Relaxed point defects in Na3YBr6 (P21/c)

Each is one defect in a periodic cell, named by the atoms that it adds and removes. Nearby atoms may have rearranged, and its site needn't be the most stable one. Unless it was free, the lattice is the bulk crystal's, which may come from another functional.

Se in place of one Br atom (Br35Na18SeY6, charge -1), loosely relaxed in r2SCAN+rVV10:
60
Lattice="7.0541 7.6496 0.0113 7.2164 0 10.6326 6.8917 -7.6496 -10.61" pbc="T T T"
Na 6.871 -7.614 -10.553
Y 10.398 -3.822 -10.564
Br 9.355 -3.36 -8.027
Br 8.028 -7.205 -7.898
Na 6.418 -4.689 -7.778
Na 10.731 -0.656 -7.692
Br 12.911 -2.494 -6.069
Se 11.744 1.357 -5.962
Na 10.514 -3.842 -5.326
Y 13.91 0.043 -5.329
Br 9.166 -1.438 -4.588
Br 16.326 -1.37 -4.586
Br 8.242 -5.304 -4.446
Br 8.085 2.42 -4.427
Na 10.571 0.776 -3.287
Na 17.293 0.713 -2.766
Na 14.411 -3.089 -2.677
Br 13.101 -0.504 -2.653
Br 5.935 -0.433 -2.701
Br 11.627 -4.288 -2.575
Na 7.319 -3.103 -2.649
Br 11.608 3.445 -2.529
Br 9.454 -1.417 -0.892
Br 15.37 -5.208 -0.774
Br 16.461 -1.451 -0.816
Br 2.317 -1.435 -0.803
Br 8.274 2.489 -0.669
Br 15.313 2.495 -0.693
Y 10.587 -3.803 -0.016
Na 7.109 -0.009 -0.01
Na 14.118 -0.031 0.039
Y 10.579 3.826 0.017
Br 12.877 -2.498 0.823
Br 5.777 -2.399 0.778
Br 4.726 1.446 0.844
Br 18.75 1.427 0.805
Br 5.808 5.198 0.759
Br 11.797 1.469 0.87
Br 9.524 -3.321 2.543
Na 13.887 3.109 2.527
Na 6.834 3.083 2.562
Br 9.577 4.248 2.607
Na 10.943 -0.739 2.748
Br 8.18 0.431 2.743
Na 3.801 -0.747 2.811
Br 15.154 0.472 2.774
Br 12.937 -2.308 4.543
Br 13.033 5.244 4.507
Br 4.885 1.35 4.57
Br 11.857 1.383 4.612
Y 7.16 -0.031 5.318
Na 17.684 3.755 5.265
Y 14.157 0.045 5.356
Na 10.682 3.857 5.363
Br 9.427 -1.405 6.088
Br 8.361 2.342 6.125
Na 10.411 0.74 7.909
Br 13.183 7.207 7.905
Br 11.765 3.383 8.092
Na 14.485 4.57 8.162

Se in place of one Br atom (Br35Na18SeY6, charge +1), loosely relaxed in r2SCAN+rVV10:
60
Lattice="7.0541 7.6496 0.0113 7.2164 0 10.6326 6.8917 -7.6496 -10.61" pbc="T T T"
Br 9.622 -3.372 -7.916
Br 14.895 0.51 -7.801
Se 11.227 0.673 -6.187
Br 5.986 -2.451 -6.048
Br 13.074 -2.659 -5.774
Na 10.528 3.602 -5.464
Y 13.946 -0.074 -5.269
Na 10.493 -3.798 -5.151
Br 9.875 -0.623 -4.645
Br 16.314 -1.345 -4.518
Br 8.019 -5.269 -4.448
Na 14.296 -3.172 -2.831
Br 6.17 -0.5 -2.776
Na 17.321 0.715 -2.784
Br 13.035 -0.458 -2.649
Br 11.383 3.411 -2.633
Br 11.664 -4.387 -2.434
Na 6.997 -3.342 -2.256
Na 10.494 0.785 -1.975
Br 9.271 -1.626 -1.091
Br 2.328 -1.339 -0.852
Br 16.586 -1.398 -0.679
Br 15.474 2.296 -0.702
Br 8.233 2.455 -0.749
Br 15.232 -4.972 -0.533
Na 14.069 -7.566 -0.004
Na 14.086 -0.011 -0.015
Y 3.602 3.761 0.017
Y 10.476 3.915 0.024
Y 10.561 -3.807 0.06
Na 7.068 -0.04 0.077
Br 5.863 -2.583 0.595
Br 11.634 1.448 0.743
Br 5.852 5.211 0.807
Br 12.684 -2.245 0.865
Br 4.688 1.367 0.899
Br 11.917 -5.94 1.27
Na 17.672 -0.728 1.992
Na 14.189 -4.28 2.313
Br 9.426 -3.295 2.55
Na 6.755 3.086 2.643
Br 9.538 4.327 2.602
Br 15.072 0.438 2.681
Na 13.823 3.139 2.68
Na 10.826 -0.739 2.792
Br 8.144 0.499 2.762
Na 3.686 -0.63 2.955
Br 12.89 5.334 4.403
Br 11.829 1.304 4.577
Br 4.864 1.402 4.695
Y 7.149 -0.05 5.338
Y 14.161 0.08 5.271
Na 10.65 3.826 5.361
Br 15.149 2.555 5.935
Br 9.427 -1.508 5.977
Br 8.47 2.2 6.305
Na 10.61 0.556 7.711
Br 13.162 7.125 7.918
Na 14.53 4.545 8.043
Br 11.769 3.286 8.091

Se in place of one Br atom (Br35Na18SeY6, atomic moments summing to 0.6 μB), relaxed in r2SCAN+rVV10:
60
Lattice="7.0541 7.6496 0.0113 7.2164 0 10.6326 6.8917 -7.6496 -10.61" pbc="T T T"
Br 9.456 -3.456 -8.006
Br 8.074 -7.208 -7.927
Na 6.753 -4.482 -7.864
Na 10.611 -0.865 -7.585
Se 11.763 1.427 -6.246
Br 12.903 -2.464 -6.115
Y 14.019 0.003 -5.401
Na 10.577 -3.85 -5.189
Br 16.283 -1.396 -4.56
Br 9.304 -1.344 -4.633
Br 8.179 -5.279 -4.486
Br 8.158 2.391 -4.459
Br 12.936 -0.408 -2.825
Na 17.291 0.699 -2.816
Br 5.991 -0.449 -2.724
Na 10.189 0.748 -2.686
Na 14.376 -3.054 -2.624
Br 11.562 3.372 -2.616
Na 7.249 -3.148 -2.543
Br 11.679 -4.373 -2.447
Br 9.397 -1.488 -0.87
Br 2.324 -1.43 -0.819
Br 16.437 -1.443 -0.809
Br 15.345 -5.179 -0.727
Br 15.406 2.409 -0.71
Br 8.284 2.457 -0.721
Na 14.071 -0.009 -0.053
Na 14.064 -7.605 0.046
Na 7.082 -0.014 0.019
Y 10.579 3.838 -0.022
Y 10.591 -3.821 0.082
Br 5.834 -2.478 0.692
Br 5.8 5.218 0.732
Br 12.858 -2.425 0.818
Br 4.735 1.445 0.815
Br 11.746 1.438 0.797
Br 18.848 1.506 1.201
Na 6.855 3.111 2.494
Br 9.456 -3.279 2.577
Na 13.815 3.065 2.569
Br 9.601 4.269 2.568
Na 3.896 -0.743 2.725
Br 15.162 0.438 2.733
Na 10.912 -0.694 2.777
Br 8.153 0.469 2.751
Br 12.979 -2.337 4.547
Br 13.007 5.271 4.484
Br 4.834 1.339 4.599
Br 11.912 1.4 4.577
Na 10.612 -3.821 5.224
Y 7.135 -0.002 5.326
Y 14.194 0.025 5.326
Na 10.662 3.836 5.334
Br 9.412 -1.374 6.081
Br 8.341 2.357 6.155
Na 10.433 0.725 7.915
Br 13.158 7.196 7.913
Br 11.769 3.369 8.057
Na 14.498 4.577 8.092
Y 10.744 3.827 10.624

Se in place of one Br atom (Br35Na18SeY6, charge +2, atomic moments summing to 0.7 μB), loosely relaxed in r2SCAN+rVV10:
60
Lattice="7.0541 7.6496 0.0113 7.2164 0 10.6326 6.8917 -7.6496 -10.61" pbc="T T T"
Br 9.627 -3.397 -7.946
Br 14.845 0.543 -7.723
Se 11.302 0.106 -6.295
Br 5.965 -2.443 -6.095
Br 12.985 -2.411 -5.952
Na 10.523 -3.807 -5.132
Y 14.159 0.045 -5.118
Br 9.868 -0.783 -4.606
Br 16.374 -1.351 -4.489
Br 8.052 -5.139 -4.378
Br 6.174 -0.509 -2.781
Na 17.409 0.71 -2.702
Br 13.022 -0.441 -2.647
Br 11.377 3.385 -2.635
Na 14.373 -3.147 -2.533
Br 11.713 -4.377 -2.417
Na 6.966 -3.326 -2.146
Na 10.48 0.781 -1.886
Br 9.282 -1.665 -1.114
Br 16.45 -1.542 -0.799
Br 2.32 -1.343 -0.844
Br 15.515 2.236 -0.695
Br 8.218 2.462 -0.721
Br 15.23 -5.101 -0.507
Na 14.048 -7.619 0.011
Na 14.054 -0.003 0.031
Y 3.584 3.671 -0.006
Y 10.465 3.93 0.027
Y 10.569 -3.834 0.078
Na 7.092 -0.067 0.071
Br 5.862 -2.591 0.607
Br 5.789 5.201 0.728
Br 12.706 -2.279 0.838
Br 11.641 1.464 0.765
Br 4.701 1.314 0.859
Br 18.919 1.65 1.367
Na 17.509 -0.792 1.711
Na 14.188 -4.276 2.314
Na 6.789 3.053 2.477
Br 9.427 -3.268 2.554
Br 9.507 4.356 2.599
Na 10.81 -0.705 2.747
Br 15.133 0.464 2.712
Na 13.815 3.155 2.696
Br 8.136 0.498 2.756
Na 3.714 -0.637 2.902
Br 12.883 5.369 4.42
Br 11.823 1.314 4.562
Br 4.832 1.449 4.64
Na 10.651 -3.803 5.204
Y 7.109 0.022 5.33
Y 14.121 0.074 5.269
Na 10.655 3.802 5.32
Br 15.255 2.496 5.94
Br 9.388 -1.404 6.01
Br 8.337 2.365 6.228
Na 10.567 0.591 7.741
Br 13.16 7.144 7.918
Na 14.515 4.54 8.017
Br 11.747 3.262 8.055
